Relaxed structures: amorphous SiO2/HfO2 with an oxide layer of 50% Li and 50% Nd

Each slab has the added oxide between SiO2 below and HfO2 above. Learned potentials melted, quenched and relaxed it. DFT then relaxed only its middle, for up to 12 steps.

A slab (Hf24Li4Nd4O104Si24), relaxed in r2SCAN:
160
Lattice="10.5 0 0 0 10.5 0 0 0 28" pbc="T T F"
O 0.204 5.249 5.017
O 2.096 7.242 5.15
O 9.776 2.42 5.272
O 7.091 1.838 5.417
O 10 7.893 5.372
O 7.37 8.236 5.355
O 4.869 7.239 5.486
O 8.949 10.359 5.481
Si 0.604 6.722 5.638
Si 8.625 1.405 5.903
Si 10.411 3.842 5.854
O 4.255 3.054 6.022
Si 3.409 7.758 5.995
Si 8.78 8.806 5.954
O 3.461 9.398 6.019
Si 6.324 7.329 6.208
Si 5.748 2.313 6.305
O 1.421 3.504 6.437
O 7.015 5.874 6.397
O 5.224 0.851 6.826
O 9.135 4.276 6.766
Si 2.862 2.906 6.943
O 2.651 1.291 7.013
Si 3.783 0.12 7.05
O 6.499 3.457 7.177
Si 7.624 4.631 7.221
O 0.657 6.54 7.255
O 8.755 1.414 7.547
O 3.221 7.095 7.473
O 8.639 8.682 7.602
O 6.136 8.044 7.671
Si 1.826 6.92 8.296
O 3.176 3.6 8.402
O 3.758 9.966 8.511
Si 7.291 8.768 8.562
O 7.843 4.937 8.785
O 7.026 10.352 8.809
O 1.552 8.389 8.94
Si 7.998 1.142 8.986
Li 0.251 1.501 9.309
O 0.628 3.343 9.268
O 1.936 5.742 9.378
Si 1.998 4.101 9.454
Si 2.646 9.425 9.545
O 7.142 2.451 9.553
O 7.687 8.085 9.982
O 1.77 0.206 10.092
O 9.117 0.843 10.072
Si 7.501 3.985 10.067
O 6.324 4.922 10.705
O 3.465 8.629 10.678
Li 10.456 3.468 11.005
O 2.444 3.82 11.016
O 8.541 3.724 11.312
O 4.033 6.127 11.479
Si 8.283 8.334 11.487
O 9.942 8.525 11.479
Si 1.604 0.788 11.631
O 0.389 1.781 11.787
Si 5.238 5.114 11.861
Si 3.403 7.573 11.918
O 3.062 1.427 12.023
O 4.796 3.528 12.084
Si 3.223 3.046 12.202
O 7.605 9.645 12.167
Nd 8.563 1.26 12.295
O 1.789 7.393 12.288
O 7.884 7.147 12.511
Si 0.677 8.558 12.508
O 1.54 9.934 12.55
O 4.224 8.218 13.108
O 5.857 5.552 13.3
Nd 8.219 4.901 13.427
O 10.405 5.413 13.357
Li 3.681 10.014 13.443
Li 1.71 4.889 13.509
O 2.858 3.513 13.667
Nd 6.363 8.432 13.933
O 5.471 0.172 13.966
O 9.749 0.499 13.987
O 0.065 8.449 14.066
O 7.313 2.966 14.652
Nd 5.049 3.83 14.741
Hf 0.182 6.53 14.926
O 1.989 5.866 15.046
Si 9.743 9.766 14.964
O 8.245 9.218 15.244
Si 4.905 0.492 15.443
O 8.783 5.991 15.471
O 3.746 9.879 15.626
O 4.17 1.914 15.726
O 0.116 9.884 16.298
O 6.225 0.551 16.433
O 3.894 4.338 16.619
O 6.303 7.73 16.565
O 6.538 4.424 16.685
O 3.598 7.497 16.682
Hf 7.489 2.415 16.829
O 0.961 7.417 16.787
O 1.337 4.067 16.94
Hf 2.404 9.181 16.995
Hf 2.709 2.538 17.146
Hf 2.547 5.842 17.074
O 1.913 0.713 17.18
O 9.278 3.048 17.198
Hf 7.592 6.188 17.157
Hf 7.401 9.523 17.245
O 8.599 0.605 17.665
O 8.667 8.027 17.704
Hf 0.087 0.578 18.173
O 9.194 5.672 18.296
Hf 10.462 4.086 18.391
Hf 5.153 4.201 18.405
Hf 4.869 7.715 18.382
Hf 10.348 7.424 18.487
O 6.615 2.691 18.597
O 3.908 5.89 18.643
O 3.519 9.161 18.561
O 3.789 2.735 18.657
O 0.948 2.318 18.845
O 1.198 5.843 18.83
O 6.445 5.966 18.828
O 6.373 9.151 18.848
O 0.817 9.292 18.762
O 5.206 0.602 20.512
O 10.457 0.603 20.511
O 5.206 4.102 20.514
O 10.456 4.101 20.508
O 5.206 7.601 20.51
O 10.455 7.608 20.51
O 2.485 0.606 20.705
O 7.735 0.6 20.71
O 2.485 4.105 20.707
O 7.733 4.099 20.707
O 2.484 7.607 20.702
O 7.734 7.603 20.709
Hf 6.619 2.349 20.997
Hf 1.37 2.355 20.993
Hf 1.37 5.857 20.99
Hf 6.62 5.851 20.995
Hf 1.367 9.356 20.991
Hf 6.619 9.352 20.996
Hf 3.953 0.603 22.097
Hf 9.207 0.601 22.099
Hf 3.956 4.104 22.098
Hf 9.207 4.1 22.094
Hf 3.954 7.605 22.094
Hf 9.206 7.604 22.096
O 0.001 2.355 22.467
O 2.808 2.356 22.522
O 5.25 2.352 22.47
O 8.06 2.352 22.524
O 0.002 5.856 22.464
O 2.81 5.857 22.517
O 5.252 5.856 22.47
O 8.062 5.851 22.519
O 2.803 9.356 22.521
O 5.244 9.352 22.464
O 8.055 9.352 22.529
O 10.498 9.356 22.466

A slab (Hf24Li4Nd4O104Si24), relaxed in r2SCAN:
160
Lattice="10.5 0 0 0 10.5 0 0 0 28" pbc="T T F"
O 7.592 0.254 5.331
O 5.003 0.852 5.322
O 8.409 8.034 5.336
O 2.281 0.068 5.608
O 10.147 10.115 5.557
O 7.334 5.437 5.708
O 4.732 4.597 5.771
O 6.743 2.852 5.877
Si 8.635 9.6 5.859
Si 6.46 1.243 5.991
O 2.041 4.934 6.045
Si 3.574 0.929 6.12
O 3.147 2.494 6.074
O 9.927 5.965 6.141
Si 8.407 6.592 6.167
Si 6.264 4.363 6.326
Si 3.355 4.049 6.46
Si 0.918 10.482 6.506
Si 0.693 5.272 6.912
O 0.814 1.424 7.228
O 8.428 9.501 7.468
O 3.861 0.274 7.595
O 6.341 0.931 7.584
O 0.218 3.897 7.577
O 7.872 6.981 7.659
O 0.94 9.397 7.71
O 5.873 8.886 7.775
O 6.105 4.55 7.958
O 3.555 4.084 8.085
O 1.153 6.205 8.14
Si 7.405 8.448 8.164
Si 5.293 10.36 8.236
Si 0.314 2.493 8.318
O 9.287 2.164 8.711
Si 4.897 4.13 8.999
Si 1.006 10.407 9.133
O 1.264 1.622 9.444
O 9.97 10.325 9.653
O 4.813 2.732 9.843
Si 1.128 6.309 9.806
O 7.541 8.496 9.783
O 5.031 10.268 9.796
Si 9.06 1.175 9.989
O 5.198 5.22 10.135
O 7.604 0.543 10.238
O 1.982 9.8 10.23
O 2.404 7.251 10.274
Li 9.603 8.526 10.265
O 1.355 4.8 10.424
O 10.328 6.938 10.491
Si 7.534 9.584 11.015
Li 2.214 1.341 11.206
O 9.49 1.969 11.287
Si 2.307 8.53 11.275
Si 4.799 10.2 11.383
Si 4.45 2.767 11.452
Si 6.128 5.144 11.496
O 2.954 3.316 11.735
O 7.683 4.95 11.715
O 4.327 1.183 11.849
O 3.746 9.088 11.832
O 8.773 9.214 11.935
Si 1.691 4.364 11.977
O 6.237 9.748 11.991
O 5.596 6.535 12.128
O 5.552 3.678 12.185
O 1.357 8.409 12.547
O 1.108 0.881 12.554
Si 10.418 1.925 12.649
O 0.515 3.458 12.627
O 1.846 5.665 12.918
Nd 9.779 7.067 12.974
Si 6.026 6.815 13.667
O 9.374 1.652 13.834
Nd 7.779 3.497 13.759
O 7.417 7.639 13.813
O 6.48 1.541 14.345
O 6.323 5.323 14.289
Nd 7.867 10.068 14.251
O 4.691 7.363 14.385
O 9.35 5.237 14.487
Nd 1.613 10.095 14.481
O 3.305 1.65 14.697
O 3.606 4.475 14.687
Hf 2.741 6.414 14.692
O 10.05 8.694 14.699
Li 7.85 6.376 15.207
Si 3.15 3.093 15.435
O 2.664 8.302 15.388
O 5.879 9.662 15.478
Hf 5.141 1.054 15.748
O 1.184 6.12 15.926
O 7.384 3.818 16.054
O 1.767 3.276 16.223
Hf 5.447 4.885 16.178
O 6.301 6.737 16.422
O 4.436 2.999 16.477
Hf 9.964 5.047 16.462
Hf 4.665 8.309 16.483
O 8.419 10.011 16.475
O 3.779 6.284 16.593
O 0.776 10.33 16.624
O 8.944 6.801 16.689
O 3.76 10.244 16.73
Hf 9.916 8.691 16.759
O 9.837 3.17 17.288
O 6.237 1.394 17.433
Hf 7.737 3.138 17.933
Hf 2.15 6.495 17.966
O 0.901 8.178 18.005
Hf 2.197 9.999 17.989
O 6.003 4.585 18.053
Hf 7.369 6.772 18.103
O 6.027 8.57 18.059
Hf 7.236 10.225 18.071
Hf 1.327 3.229 18.193
O 0.629 5.156 18.192
Li 4.541 3.381 18.396
O 3.363 8.262 18.424
O 2.558 1.47 18.499
O 8.474 5 18.521
O 8.462 1.323 18.645
O 3.043 4.643 18.563
O 8.557 8.462 18.553
O 1.987 3.12 20.181
O 7.235 3.124 20.192
O 1.984 6.624 20.185
O 7.231 6.626 20.198
O 1.982 10.116 20.181
O 7.23 10.119 20.194
O 4.515 3.12 20.382
O 9.762 3.122 20.386
O 4.514 6.62 20.379
O 9.76 6.621 20.386
O 4.511 10.117 20.387
O 9.758 10.117 20.39
Hf 3.402 1.368 20.664
Hf 8.65 1.369 20.675
Hf 3.4 4.869 20.663
Hf 8.648 4.87 20.678
Hf 3.397 8.368 20.666
Hf 8.644 8.37 20.68
Hf 0.74 3.118 21.769
Hf 5.985 3.118 21.775
Hf 0.735 6.618 21.771
Hf 5.979 6.619 21.779
Hf 0.738 10.116 21.77
Hf 5.983 10.117 21.779
O 2.033 1.366 22.134
O 7.28 1.371 22.146
O 2.033 4.865 22.138
O 2.033 8.371 22.145
O 4.838 1.37 22.198
O 10.093 1.369 22.198
O 4.837 4.872 22.195
O 7.28 4.866 22.153
O 10.092 4.872 22.2
O 4.836 8.366 22.198
O 7.28 8.373 22.158
O 10.091 8.366 22.202

A slab (Hf24Li4Nd4O104Si24), relaxed in r2SCAN:
160
Lattice="10.5 0 0 0 10.5 0 0 0 29" pbc="T T F"
O 1.678 7.81 5.469
O 2.26 10.498 5.701
O 1.025 2.388 5.911
O 9.948 6.637 5.934
O 1.518 5.007 5.966
O 4.038 8.484 6.121
O 7.526 5.428 6.24
Si 2.509 8.99 6.227
Si 1.042 6.544 6.25
Si 2.102 1.363 6.577
O 3.497 2.172 6.566
O 5.747 3.474 6.641
O 5.216 6.1 6.601
O 5.687 0.768 6.726
Si 0.705 3.779 6.686
O 9.637 4.157 6.66
Si 9.001 5.64 6.788
Si 6.244 4.941 7.087
Si 4.938 7.596 7.129
Si 4.978 2.168 7.181
O 6.199 8.6 7.401
O 1.365 6.654 7.849
O 2.074 9.091 7.779
Si 6.011 10.142 7.868
O 1.629 1.094 8.125
O 0.963 3.523 8.288
O 8.922 6.267 8.28
O 7.383 0.137 8.536
O 4.189 7.248 8.497
O 9.574 1.588 8.585
O 6.573 4.87 8.694
O 4.911 2.234 8.824
Si 1.471 7.997 8.775
Si 0.591 2.062 8.928
O 4.709 10.22 8.893
O 10.448 8.305 9.202
Si 8.236 1.189 9.404
Si 9.543 6.959 9.633
O 7.414 2.538 9.729
Li 1.423 4.933 9.74
Si 4.437 1.021 9.819
Si 3.782 7.027 10.032
Si 6.765 4.008 10.113
O 2.376 7.838 10.114
O 2.91 0.911 10.297
O 10.388 5.84 10.422
O 0.741 2.312 10.502
O 3.389 5.516 10.485
O 8.439 7.798 10.533
O 8.858 0.434 10.689
O 5.314 3.833 10.866
O 4.984 7.555 10.962
O 5.316 1.05 11.187
O 7.721 4.731 11.158
O 2.676 3.276 11.436
Si 2.083 1.7 11.477
Si 3.927 4.323 11.547
O 0.882 0.597 12.107
Si 9.707 0.683 12.061
Si 8.465 8.267 12.063
Nd 9.623 4.361 12.281
Si 5.336 8.259 12.352
O 6.908 8.688 12.473
O 4.375 9.541 12.553
Si 4.686 0.661 12.652
O 9.195 9.669 12.738
O 3.162 1.239 12.809
O 9.234 2.016 12.774
Li 2.134 9.829 12.809
O 9.064 7.095 12.944
O 4.089 4.69 13.082
O 0.798 5.36 13.56
O 5.033 7.374 13.629
O 1.522 8.427 13.723
O 5.778 0.922 13.801
Hf 0.202 7.171 14.205
Nd 6.556 3.16 14.688
O 8.968 4.05 14.785
O 6.496 5.414 14.751
Li 2.877 7.823 14.833
Nd 7.651 9.843 14.793
Nd 2.725 4.614 14.93
Si 5.69 6.728 14.969
O 7.899 1.393 15.573
O 9.186 7.875 15.581
O 4.354 2.903 15.681
O 1.47 6.651 15.726
O 6.569 7.89 15.747
O 4.264 6.566 15.773
O 0.967 3.311 15.914
Si 9.961 3.928 16.009
O 9.809 5.293 17.062
Hf 8.138 7.087 17.092
O 6.124 0.411 17.23
O 2.671 1.107 17.151
O 6.492 3.082 17.189
O 9.687 0.295 17.281
Hf 4.547 1.785 17.27
O 9.52 2.894 17.27
O 2.754 5.221 17.476
Hf 0.838 1.517 17.603
Hf 7.891 1.621 17.552
O 6.328 5.917 17.574
Hf 1.146 6.697 17.654
Hf 4.328 6.739 17.813
O 2.609 7.889 18.053
O 10.073 7.801 18.2
O 7.761 8.686 18.151
O 4.436 3.131 18.751
Hf 6.345 4.356 18.847
O 5.032 8.245 18.782
O 1.018 3.012 18.924
Hf 9.613 9.599 18.904
Hf 9.625 4.258 19.001
Hf 6.115 9.783 18.968
Hf 2.719 4.1 19.085
Li 3.064 9.491 19.147
O 7.979 3.082 19.212
O 0.805 0.281 19.271
O 8.145 5.642 19.325
O 7.983 0.393 19.367
O 4.551 0.461 19.376
O 0.954 5.537 19.411
O 4.47 5.529 19.45
O 2.746 4.443 21.064
O 6.249 4.443 21.066
O 9.749 4.445 21.068
O 2.748 9.693 21.053
O 6.245 9.696 21.054
O 9.748 9.698 21.052
O 2.747 1.719 21.248
O 9.748 1.724 21.249
O 9.748 6.97 21.248
O 6.247 1.72 21.252
O 2.748 6.967 21.259
O 6.249 6.968 21.257
Hf 0.997 0.605 21.535
Hf 4.496 0.603 21.534
Hf 7.998 0.606 21.534
Hf 0.997 5.853 21.548
Hf 4.498 5.853 21.549
Hf 7.998 5.852 21.55
Hf 2.748 3.185 22.644
Hf 6.248 3.185 22.646
Hf 9.748 3.186 22.648
Hf 2.748 8.442 22.64
Hf 6.249 8.442 22.64
Hf 9.748 8.44 22.635
O 0.999 4.479 23.02
O 4.496 4.479 23.019
O 7.997 4.478 23.022
O 0.997 9.731 23.006
O 4.496 9.732 23.007
O 7.994 9.731 23.003
O 0.998 2.036 23.066
O 4.496 2.037 23.064
O 7.997 2.037 23.068
O 0.993 7.291 23.07
O 4.498 7.292 23.073
O 8.002 7.293 23.07

A slab (Hf24Li4Nd4O104Si24), relaxed in r2SCAN:
160
Lattice="10.5 0 0 0 10.5 0 0 0 28" pbc="T T F"
O 8.34 2.939 5.05
O 9.342 5.638 5.289
O 2.795 9.296 5.48
O 4.373 0.968 5.638
O 0.444 3.66 5.648
O 0.24 7.899 5.613
Si 9.357 4.074 5.736
O 2.63 5.498 5.754
O 7.881 7.636 6.01
O 5.598 9.187 6.06
O 5.832 3.13 6.178
Si 9.432 7.019 6.157
Si 4.148 9.952 6.185
O 2.979 3.093 6.254
O 5.072 6.774 6.347
Si 1.805 4.212 6.379
Si 1.552 8.604 6.353
Si 4.413 2.364 6.486
Si 7.42 2.819 6.458
Si 6.339 7.835 6.624
Si 3.541 6.37 6.802
O 8.438 3.956 7.134
O 2.469 7.542 7.217
O 0.802 9.751 7.216
O 7.462 1.465 7.391
O 9.897 6.681 7.697
O 1.189 4.68 7.836
O 3.784 10.035 7.778
O 4.423 2.023 8.074
O 3.766 5.393 8.077
O 6.7 7.83 8.202
O 9.77 1.144 8.442
Si 0.62 0.262 8.455
O 1.883 1.278 8.456
Si 3.447 0.871 8.639
Si 0.252 5.694 8.697
Si 8.202 1.289 8.846
O 7.612 10.306 9.27
Si 6.917 8.838 9.495
Li 7.221 4.174 9.625
O 0.92 6.853 9.65
O 9.789 4.813 9.7
Si 4.134 5.167 9.689
O 0.411 9.702 9.656
O 5.541 4.514 9.904
O 5.372 9.033 9.888
O 8.074 2.34 10.031
O 2.803 4.23 10.029
O 3.75 0.468 10.193
Si 0.979 8.35 10.34
O 2.566 8.661 10.415
O 7.863 8.077 10.591
Si 3.998 9.419 10.645
O 3.994 6.473 10.736
Si 9.771 4.822 11.332
O 1.71 2.247 11.396
Si 2.193 3.775 11.423
Si 8.572 2.08 11.617
O 10.424 8.236 11.616
O 0.822 4.7 11.849
O 9.902 1.224 11.894
O 9.051 6.114 11.928
Si 8.843 7.739 11.861
O 8.872 3.64 11.958
O 4.378 8.845 12.129
O 7.31 1.327 12.248
Si 4.159 7.191 12.199
Si 0.938 1.356 12.543
O 3.231 4.142 12.572
O 1.478 10.375 12.734
O 5.406 6.455 12.983
O 2.889 7.131 13.191
O 8.356 8.257 13.287
Li 10.083 9.427 13.436
O 6.016 2.964 13.74
Hf 4.907 4.551 13.659
Si 6.942 1.608 13.827
O 0.992 2.235 13.918
Nd 1.413 5.665 14.125
O 8.309 2.048 14.541
Nd 2.418 9.226 14.504
O 6.214 0.414 14.569
O 3.478 1.161 15.016
O 3.4 4.474 14.998
O 0.648 7.534 14.999
Nd 6.599 7.566 14.994
O 4.803 8.841 15.239
O 0.077 9.957 15.192
Li 7.486 3.675 15.27
O 5.902 5.189 15.305
Hf 2.318 2.653 15.435
O 0.55 4.359 15.743
Hf 4.953 0.194 16.137
Nd 9.581 1.189 16.253
Hf 9.983 8.416 16.468
O 8.427 6.544 16.641
O 8.232 9.576 16.6
O 3.018 9.847 16.742
O 3.054 6.432 16.836
O 8.563 3.396 16.866
Hf 4.532 5.083 16.894
O 1.225 1.999 17.034
O 3.594 3.186 17.053
Hf 9.865 4.995 17.206
O 6.341 1.521 17.299
O 5.687 6.894 17.29
Li 4.266 8.182 17.284
O 0.268 6.89 17.66
O 5.515 9.624 17.818
O 0.261 9.68 17.835
O 6.049 4.521 18.185
Hf 7.286 2.938 18.353
Hf 7.231 6.409 18.4
Hf 2.09 9.993 18.432
Hf 7.31 10.02 18.374
Hf 2.239 3.034 18.51
O 0.821 4.528 18.504
Hf 1.986 6.381 18.503
O 8.432 1.227 18.899
O 8.522 4.836 18.944
O 8.093 8.202 18.947
O 3.004 1.215 19.027
O 3.32 4.816 18.974
O 2.899 8.204 18.967
O 1.941 2.985 20.615
O 7.193 2.985 20.605
O 1.942 6.484 20.616
O 7.194 6.484 20.605
O 1.941 9.987 20.616
O 7.192 9.986 20.606
O 4.467 2.981 20.81
O 9.72 2.982 20.805
O 4.467 6.48 20.809
O 9.721 6.482 20.803
O 4.467 9.981 20.81
O 9.719 9.98 20.807
Hf 3.354 1.231 21.102
Hf 8.606 1.231 21.09
Hf 3.354 4.73 21.102
Hf 8.606 4.731 21.09
Hf 3.355 8.23 21.101
Hf 8.607 8.23 21.09
Hf 0.689 2.98 22.198
Hf 5.943 2.98 22.192
Hf 0.689 6.48 22.197
Hf 5.943 6.479 22.191
Hf 0.689 9.98 22.198
Hf 5.943 9.979 22.192
O 1.984 1.234 22.575
O 4.796 1.23 22.623
O 7.236 1.233 22.562
O 10.043 1.231 22.618
O 1.983 4.731 22.573
O 4.796 4.73 22.623
O 7.236 4.733 22.561
O 10.042 4.732 22.619
O 1.984 8.233 22.572
O 4.796 8.229 22.623
O 7.235 8.232 22.56
O 10.042 8.229 22.62

A slab (Hf24Li4Nd4O104Si24), relaxed in r2SCAN:
160
Lattice="10.5 0 0 0 10.5 0 0 0 28" pbc="T T F"
O 6.88 1.986 5.084
O 9.453 3.037 5.074
O 0.9 5.006 5.178
O 8.8 5.603 5.299
O 7.811 8.13 5.319
O 8.746 0.333 5.457
O 3.539 5.602 5.476
O 6.226 5.941 5.578
O 4.389 0.881 5.737
Si 8.409 1.913 5.66
Si 9.922 4.499 5.694
O 1.839 7.519 5.688
O 4.967 3.49 5.783
Si 2.026 5.938 5.941
Si 7.684 6.596 5.921
Si 5.539 1.998 6.007
O 10.185 8.838 6.007
O 2.057 10.131 5.989
Si 4.941 5.082 6.094
Si 8.664 9.329 6.068
Si 1.22 8.806 6.431
Si 3.386 0.126 6.778
O 8.416 2.32 7.231
O 10.035 4.465 7.323
O 1.813 5.718 7.542
O 7.998 6.759 7.535
O 3.985 9.291 7.464
O 5.978 1.661 7.553
O 8.048 9.364 7.588
O 4.933 5.23 7.697
O 3.024 1.074 8.022
O 1.68 3.224 8.12
O 1.264 8.725 8.053
Si 0.859 4.606 8.237
O 5.887 7.891 8.246
Si 7.259 2.281 8.347
Si 7.469 8.053 8.387
Si 4.512 8.521 8.765
Si 2.755 2.369 8.943
O 6.768 3.72 8.917
Si 5.225 4.253 8.95
O 4.207 3.027 9.058
O 9.583 7.666 9.155
Si 0.225 8.735 9.314
O 3.745 7.248 9.406
O 10.185 10.298 9.434
O 7.777 1.259 9.485
Li 9.152 5.947 9.604
O 0.437 4.789 9.798
O 7.37 8.262 10.046
O 9.96 2.394 10.078
O 4.676 9.514 10.083
Si 9.248 0.919 10.15
O 4.973 5.05 10.315
O 2.022 2.608 10.427
O 1.163 8.313 10.604
Si 0.558 3.386 10.707
Si 4.261 6.426 10.701
O 8.114 5.992 11.274
Si 7.184 7.309 11.318
O 3.158 0.646 11.493
O 2.887 6.229 11.541
O 5.518 7.069 11.609
Si 4.086 9.878 11.577
O 9.001 0.497 11.659
Si 1.975 7.621 11.797
O 3.239 8.59 12.167
O 0.553 3.667 12.264
O 7.629 8.028 12.712
O 5.21 10.126 12.783
Nd 2.131 1.948 12.913
O 0.999 7.242 13.022
Nd 7.551 10.397 13.106
Nd 9.382 6.344 13.229
O 0.765 0.438 13.785
O 6.106 4.612 14.119
Nd 5.345 7.039 14.179
O 3.884 1.694 14.466
O 7.544 2.199 14.535
Li 2.087 7.13 14.532
Li 4.563 3.564 14.675
Si 7.312 3.78 14.753
O 8.648 4.733 14.781
O 3.403 8.914 14.884
O 8.986 10.006 14.948
O 3.53 6.02 14.99
O 6.309 9.091 14.97
Hf 4.7 10.464 14.953
Si 10.42 0.335 15.101
O 8.667 7.283 15.246
O 10.007 1.706 15.871
O 0.83 10.138 16.32
O 6.344 0.666 16.36
O 6.422 6.905 16.391
O 1.376 7.159 16.428
Hf 7.837 8.863 16.354
O 7.199 3.765 16.5
O 4.403 3.878 16.46
O 1.759 3.87 16.573
Hf 8.186 5.802 16.617
Hf 8.107 1.74 16.715
Hf 2.527 8.908 16.691
Hf 3.064 5.404 16.809
O 3.88 10.419 16.947
Li 3.099 2.366 16.984
O 3.778 7.578 17.46
O 8.755 10.385 17.506
O 9.807 5.217 17.61
O 8.909 7.603 17.676
Hf 0.12 0.461 18.141
Hf 0.527 3.662 18.082
Hf 5.571 3.732 18.057
Hf 0.284 7.056 18.107
Hf 5.426 0.489 18.167
O 9.526 2.266 18.211
Hf 5.539 7.078 18.192
O 6.434 8.993 18.331
O 4.383 2.13 18.41
O 4.396 5.368 18.434
O 1.562 1.867 18.526
O 6.924 1.969 18.532
O 6.981 5.495 18.536
O 1.309 8.987 18.532
O 1.625 5.5 18.619
O 0.438 0.227 20.237
O 5.689 0.229 20.241
O 0.437 3.722 20.233
O 5.687 3.726 20.241
O 0.435 7.225 20.233
O 5.687 7.227 20.24
O 2.968 0.225 20.432
O 8.218 0.231 20.435
O 2.967 3.728 20.428
O 8.216 3.729 20.435
O 2.967 7.226 20.433
O 8.217 7.23 20.44
Hf 1.853 1.976 20.714
Hf 7.102 1.979 20.724
Hf 1.855 5.475 20.715
Hf 7.105 5.479 20.725
Hf 1.855 8.976 20.717
Hf 7.105 8.98 20.723
Hf 4.44 0.226 21.824
Hf 9.692 0.228 21.824
Hf 4.438 3.726 21.824
Hf 9.692 3.726 21.822
Hf 4.441 7.225 21.825
Hf 9.694 7.227 21.825
O 0.49 1.977 22.193
O 3.295 1.979 22.24
O 5.738 1.976 22.201
O 8.547 1.98 22.249
O 0.49 5.474 22.19
O 3.295 5.476 22.245
O 5.739 5.478 22.199
O 0.49 8.972 22.193
O 3.296 8.977 22.247
O 5.739 8.976 22.196
O 8.549 5.477 22.251
O 8.549 8.983 22.25

A slab (Hf24Li4Nd4O104Si24), relaxed in r2SCAN:
160
Lattice="10.5 0 0 0 10.5 0 0 0 29" pbc="T T F"
O 8.882 0.385 5.296
O 0.942 1.291 5.389
O 3.593 0.827 5.523
O 0.524 9.231 5.518
O 6.196 0.616 5.608
O 0.556 6.672 5.75
Si 10.387 0.167 5.876
O 2.601 3.229 6.031
Si 7.65 1.052 6.141
Si 2.325 1.642 6.132
O 7.774 2.646 6.089
O 9.667 4.363 6.247
O 2.803 8.039 6.255
O 5.389 7.23 6.438
Si 1.197 8.036 6.371
Si 4.857 0.524 6.506
O 7.023 5.058 6.511
O 4.294 5.002 6.843
Si 0.125 5.529 6.816
Si 8.195 3.984 6.868
Si 5.708 5.776 7.099
Si 4.173 8.086 7.115
Si 2.924 4.26 7.246
O 4.696 9.592 7.208
O 10.269 0.291 7.486
O 1.544 5.079 7.476
O 7.701 0.554 7.693
O 2.305 1.253 7.735
O 4.858 1.587 7.764
O 9.619 6.216 7.91
O 0.794 8.129 7.968
O 8.791 8.791 8.39
Si 8.999 10.402 8.396
O 8.339 3.732 8.464
Si 3.509 1.893 8.642
O 3.883 7.493 8.609
Si 9.894 7.629 8.647
O 3.242 3.494 8.651
O 5.988 5.991 8.687
Si 4.898 6.713 9.612
O 8.979 0.174 9.99
Si 8.851 4.016 9.991
O 3.539 1.423 10.188
O 9.92 7.522 10.239
O 10.162 4.944 10.33
O 9.442 2.587 10.435
O 4.33 5.531 10.552
O 5.643 7.774 10.576
O 7.614 4.6 10.806
Si 8.935 1.271 11.184
Li 7.373 6.476 11.158
O 3.995 9.7 11.422
O 1.942 5.537 11.463
Si 3.606 0.732 11.66
Si 0.414 5.113 11.77
Si 10.042 7.904 11.793
Si 3.462 5.716 11.949
Si 4.883 8.428 11.904
O 0.782 8.957 11.935
O 7.687 1.622 12.125
O 10.102 0.84 12.276
O 2.16 0.739 12.448
O 3.826 7.26 12.39
Nd 6.15 3.959 12.454
O 8.701 8.4 12.486
O 4.661 1.598 12.592
O 10.398 6.494 12.567
O 0.218 3.856 12.726
O 6.045 8.956 12.826
Si 0.799 10.357 12.756
O 3.907 4.523 12.916
O 6.779 6.078 12.929
Li 7.171 0.066 13.229
Li 9.519 2.506 13.316
Hf 7.332 7.675 13.89
Si 5.039 1.647 14.245
Nd 1.79 3.214 14.332
O 0.589 9.956 14.309
O 5.91 0.378 14.629
O 5.981 2.943 14.574
O 3.577 1.732 14.935
O 1.755 5.293 14.903
O 10.246 2.189 15.039
Nd 0.88 7.315 15.065
O 8.296 9.982 15.128
O 5.77 7.884 15.237
O 3.051 7.9 15.298
O 8.24 6.899 15.426
Hf 9.959 0.386 15.793
Si 4.385 8.275 16.087
Li 9.419 3.467 16.217
Hf 6.662 10.417 16.463
O 5.467 4.856 16.643
O 4.505 9.825 16.602
O 7.982 1.588 16.742
O 8.004 4.713 16.842
Nd 3.224 5.445 16.758
O 1.495 0.138 16.86
Hf 3.307 1.161 16.938
O 2.224 3.029 16.899
Hf 6.53 3.238 16.898
Hf 6.722 6.59 16.856
O 5.326 1.64 17.155
O 1.349 6.802 17.153
O 4.686 7.228 17.297
O 7.197 8.626 17.252
O 9.598 10.26 17.766
O 9.828 3.214 18.007
O 9.467 6.82 18.247
Hf 8.564 8.592 18.745
Hf 8.76 1.526 18.782
Hf 1.286 3.249 18.846
Hf 8.791 4.962 18.753
O 2.794 1.38 18.87
O 7.223 3.192 18.892
O 2.698 4.911 18.896
O 7.087 6.515 18.914
Hf 1.201 10.194 18.904
O 2.498 8.554 18.977
Hf 0.973 6.9 19.058
O 7.349 10.414 19.092
O 0.209 1.438 19.448
O 0.225 4.971 19.459
O 0.005 8.674 19.524
O 4.641 3.23 20.213
O 4.643 10.228 20.22
O 4.603 6.738 20.262
O 8.091 1.623 20.712
O 8.07 4.931 20.681
O 7.994 8.426 20.679
Hf 3.613 8.488 20.727
Hf 3.682 1.472 20.808
O 2.147 3.177 20.771
Hf 3.65 4.988 20.76
O 2.137 6.722 20.812
O 2.15 10.298 20.815
Hf 6.553 3.236 21.062
Hf 6.552 6.739 21.061
Hf 6.553 10.237 21.064
O 5.663 1.487 21.687
O 10.138 3.227 21.718
O 5.664 4.987 21.679
O 10.137 6.732 21.721
O 5.662 8.487 21.688
O 10.137 10.231 21.729
Hf 9.075 1.485 22.434
Hf 9.076 4.985 22.421
Hf 9.075 8.485 22.43
O 2.715 1.483 22.607
O 2.717 4.987 22.606
O 2.719 8.485 22.618
Hf 1.389 3.232 22.654
Hf 1.389 6.733 22.656
Hf 1.39 10.231 22.66
O 7.861 3.235 22.781
O 7.859 6.729 22.776
O 7.858 10.231 22.787
O 0.349 1.485 23.503
O 0.35 4.98 23.494
O 0.348 8.479 23.501
